Relaxed crystal structures

VO2 (P42/mnm), relaxed in r2SCAN+U:
{"group": "P4_2/mnm", "cell": {"a": 4.44, "c": 2.991}, "sites": [["V", "2a", 0, 0, 0], ["O", "4f", 0.2982, 0.2982, 0]]}

DyV2O4 (I41md), relaxed in r2SCAN+U:
{"group": "I4_1md", "cell": {"a": 6.082, "c": 9.257}, "sites": [["Dy", "4a", 0, 0, 0], ["V", "8b", 0, 0.2386, 0.6173], ["O", "8b", 0, 0.2607, 0.8465], ["O", "8b", 0, 0.2213, 0.3877]]}

DyV2O4 (Fddd), relaxed in r2SCAN+U:
{"group": "Fddd", "origin": 2, "cell": {"a": 6.844, "b": 9.465, "c": 9.685}, "sites": [["Dy", "8a", 0.125, 0.125, 0.125], ["V", "16d", 0.5, 0.5, 0.5], ["O", "32h", 0.0425, 0.2833, 0.9674]]}

VO2 (Pnma), relaxed in r2SCAN+U:
{"group": "Pbnm", "cell": {"a": 4.659, "b": 9.178, "c": 3.015}, "sites": [["V", "4c", -0.0287, 0.1357, 0.25], ["O", "4c", 0.2139, 0.7746, 0.25], ["O", "4c", 0.8032, 0.9623, 0.25]]}

VO (P42/mmc), relaxed in r2SCAN+U:
{"group": "P4_2/mmc", "cell": {"a": 3.036, "c": 5.256}, "sites": [["V", "2c", 0, 0.5, 0], ["O", "2e", 0, 0, 0.25]]}

DyV8O12 (C2/c), relaxed in r2SCAN+U:
{"group": "C2/c", "cell": {"a": 8.527, "b": 8.732, "c": 13.399, "beta": 107.64}, "sites": [["Dy", "4a", 0, 0, 0], ["V", "4c", 0.25, 0.25, 0], ["V", "4e", 0, 0.8762, 0.25], ["V", "8f", 0.0861, 0.2563, 0.1733], ["V", "8f", 0.1549, 0.4945, 0.8285], ["V", "8f", 0.1651, 0.373, 0.5824], ["O", "8f", 0.0085, 0.255, 0.0083], ["O", "8f", 0.0822, 0.4952, 0.1699], ["O", "8f", 0.0998, 0.0126, 0.1742], ["O", "8f", 0.1622, 0.2603, 0.334], ["O", "8f", 0.1711, 0.253, 0.8336], ["O", "8f", 0.2365, 0.4915, 0.9918]]}

DyV8O12 (Imm2), relaxed in r2SCAN+U:
{"group": "Imm2", "cell": {"a": 5.976, "b": 5.941, "c": 26.622}, "sites": [["Dy", "2a", 0, 0, -0.003], ["Dy", "2b", 0, 0.5, 0.586], ["V", "2a", 0, 0, 0.6706], ["V", "2b", 0, 0.5, 0.2519], ["V", "2a", 0, 0, 0.3308], ["V", "2b", 0, 0.5, 0.9124], ["V", "4d", 0, 0.2643, 0.13], ["V", "4d", 0, 0.2332, 0.4551], ["V", "4d", 0, 0.2418, 0.7923], ["V", "4c", 0.2625, 0, 0.873], ["V", "4c", 0.241, 0, 0.2121], ["V", "4c", 0.2585, 0, 0.542], ["O", "4d", 0, 0.2616, 0.0517], ["O", "4d", 0, 0.2505, 0.3758], ["O", "4d", 0, 0.2627, 0.7129], ["O", "4c", 0.2836, 0, 0.9501], ["O", "4c", 0.2658, 0, 0.291], ["O", "4c", 0.2459, 0, 0.6239], ["O", "4d", 0, 0.2458, 0.2094], ["O", "4d", 0, 0.2272, 0.5338], ["O", "4d", 0, 0.233, 0.8723], ["O", "4c", 0.2438, 0, 0.7948], ["O", "4c", 0.2198, 0, 0.1348], ["O", "4c", 0.2579, 0, 0.4611]]}
